Relaxed surfaces of CaVO3 (Pnma)

Miller indices refer to the conventional cell with roughly a = 5.3 Å, b = 7.5 Å, c = 5.3 Å. A slab's termination, or an adsorbate's site, needn't be the most stable one. Unless it was free, the lattice is the bulk crystal's, which may come from another functional.

A (120) slab (16 Ca, 48 O and 16 V atoms, net moment 16 μB), relaxed in r2SCAN:
80
Lattice="5.3059 0 0 0 13.0718 0 0 0 27.085" pbc="T T F"
O 5.219 1.23 7.067
O 0.391 7.907 7.064
Ca 0.035 12.198 8.038
O 3.03 5.489 8.102
Ca 5.305 5.788 8.175
O 4.027 10.071 8.153
V 5.197 2.304 8.336
V 5.267 8.892 8.326
O 0.944 3.677 8.411
O 2.281 12.231 8.37
O 3.603 2.818 8.739
O 1.283 9.731 9.075
V 2.641 4.505 9.437
O 4.814 7.694 9.508
V 2.75 11.081 9.621
O 0.33 1.314 9.698
Ca 2.617 1.006 9.88
Ca 2.559 7.783 9.927
O 4.329 12.082 10.079
O 1.436 5.806 10.195
O 4.143 5.129 10.456
O 1.621 12.005 10.892
O 3.123 9.787 11.02
O 2.287 3.309 11.091
V 5.261 6.573 11.2
V 0.016 0.033 11.364
Ca 0.003 3.317 11.376
Ca 0.129 10.108 11.412
O 3.835 1.166 11.776
O 1.106 8.029 11.784
O 3.743 7.341 12.05
O 1.159 1.116 12.295
Ca 2.67 5.307 12.565
V 2.638 2.24 12.748
O 0.369 5.479 12.732
V 2.708 8.834 12.712
O 4.902 11.976 12.771
Ca 2.639 12.241 13.012
O 4.082 3.391 13.324
O 1.582 10.189 13.442
O 4.235 9.563 13.643
O 1.429 3.289 13.761
Ca 5.292 7.511 14.073
V 5.291 4.44 14.337
O 2.249 7.776 14.314
O 3.022 1.201 14.353
V 0.055 10.918 14.373
Ca 0.017 1.373 14.52
O 3.812 5.564 14.79
O 1.09 12.411 15.035
O 1.182 5.514 15.309
O 3.759 11.723 15.301
Ca 2.656 3.363 15.709
V 2.669 6.647 15.721
Ca 2.782 9.644 15.673
V 2.608 0.107 15.885
O 4.94 3.371 15.994
O 0.47 9.965 16.065
O 4.274 7.747 16.193
O 1.49 1.551 16.629
O 4.089 0.874 16.89
O 1.676 7.67 17.006
Ca 5.27 5.674 17.205
Ca 5.212 11.968 17.158
O 2.983 5.366 17.387
V 0.097 8.671 17.464
V 5.293 2.175 17.648
O 2.161 12.058 17.577
O 3.936 10.021 18.01
O 0.95 3.862 18.346
O 3.597 3.003 18.674
V 2.544 4.376 18.749
O 4.934 7.521 18.715
V 2.614 10.86 18.759
Ca 2.652 0.892 18.91
O 1.374 9.681 18.932
O 0.377 1.191 18.983
Ca 2.687 7.554 19.047
O 2.566 5.45 20.018
O 3.044 11.845 20.021

A (100) slab (8 Ca, 24 O and 8 V atoms, net moment 8 μB), relaxed in r2SCAN:
40
Lattice="5.3059 0 0 0 7.5136 0 0 0 25.3789" pbc="T T F"
O 1.169 3.778 7.596
O 1.169 7.492 7.596
Ca 2.396 1.878 8.428
Ca 2.586 5.635 8.727
O 5.008 5.635 8.758
V 0.074 3.808 8.884
V 0.074 7.463 8.884
O 0.198 1.878 9.102
O 3.578 0.145 9.325
O 3.578 3.611 9.325
O 1.105 4.035 10.315
O 1.105 7.235 10.315
O 3.089 5.635 11.225
O 2.563 1.878 11.26
V 2.805 3.776 11.27
V 2.805 7.495 11.27
Ca 0.232 1.878 11.429
Ca 0.176 5.635 11.72
O 4.367 0.177 12.418
O 4.367 3.58 12.418
O 1.714 3.934 12.961
O 1.714 7.336 12.961
Ca 2.828 1.878 13.659
Ca 2.885 5.635 13.95
V 0.152 0.019 14.109
V 0.152 3.738 14.109
O 5.216 5.635 14.119
O 0.436 1.878 14.154
O 3.758 0.278 15.064
O 3.758 3.478 15.064
O 0.925 3.902 16.054
O 0.925 7.368 16.054
O 2.851 5.635 16.277
V 2.727 0.051 16.495
V 2.727 3.706 16.495
O 2.355 1.878 16.621
Ca 5.239 1.878 16.652
Ca 5.049 5.635 16.951
O 3.822 0.021 17.783
O 3.822 3.736 17.783

A (121) slab (16 Ca, 48 O and 16 V atoms, net moment 16 μB), relaxed in r2SCAN:
80
Lattice="7.5337 0 0 -0.0599 10.64 0 0 0 25.3767" pbc="T T F"
O 3.68 1.576 7.72
O 7.411 3.836 7.653
O 3.893 6.865 7.749
O 7.419 9.166 7.653
O 2 5.197 8.369
Ca 1.881 2.807 8.567
O 5.693 0.332 8.74
Ca 5.62 2.714 8.695
Ca 1.976 8.066 8.708
O 1.917 10.379 8.723
V 7.413 10.459 8.749
V 3.717 0.249 8.797
V 0.039 5.139 8.756
V 3.711 5.548 8.822
Ca 5.746 7.89 8.766
O 5.601 5.302 8.956
O 0.182 6.885 9.511
O 0.312 1.559 9.681
O 3.644 3.722 9.692
O 3.991 9.064 9.651
O 0.241 4.258 10.312
O 3.454 6.43 10.278
O 7.268 9.546 10.302
O 3.621 1.092 10.354
O 5.739 2.643 11.038
Ca 1.745 0.05 11.298
Ca 5.604 0.128 11.263
V 0.055 2.59 11.346
O 5.676 7.592 11.284
V -0.004 7.901 11.327
O 1.848 8.316 11.296
V 3.83 2.733 11.391
Ca 5.839 5.24 11.433
V 3.777 8.065 11.353
Ca 1.982 5.177 11.566
O 1.886 2.685 11.682
O 7.378 1.04 12.439
O 3.993 4.242 12.414
O 4.046 9.491 12.45
O 0.256 6.366 12.456
O 4.012 1.571 12.938
O 7.285 3.76 12.927
O 3.541 6.884 12.921
O 7.338 9.009 12.963
O 1.911 10.566 13.694
Ca 1.814 8.073 13.811
Ca 5.492 8.011 13.944
V 3.801 0.021 14.031
V 0.02 5.186 14.023
V 3.801 5.349 14.049
V -0.034 10.518 13.986
Ca 5.786 2.483 14.114
Ca 2.112 2.56 14.079
O 1.949 4.935 14.081
O 5.655 5.658 14.093
O 5.592 10.608 14.339
O 0.236 1.519 15.023
O 4.063 3.704 15.075
O 0.342 6.821 15.099
O 3.556 8.993 15.064
O 3.545 1.052 15.696
O 7.34 4.186 15.726
O 0.152 9.529 15.685
O 3.615 6.366 15.865
O 5.729 7.949 16.421
O 5.698 2.279 16.636
V 0.14 2.362 16.58
V 3.918 2.792 16.628
Ca 5.585 5.361 16.611
V 0.086 7.702 16.555
V 3.758 8.112 16.621
O 1.88 2.872 16.653
Ca 1.821 5.185 16.668
Ca 5.711 10.537 16.682
Ca 1.916 10.444 16.809
O 1.797 8.054 17.008
O 7.437 6.386 17.628
O 0.177 1.035 17.657
O 3.912 4.085 17.724
O 3.919 9.415 17.724
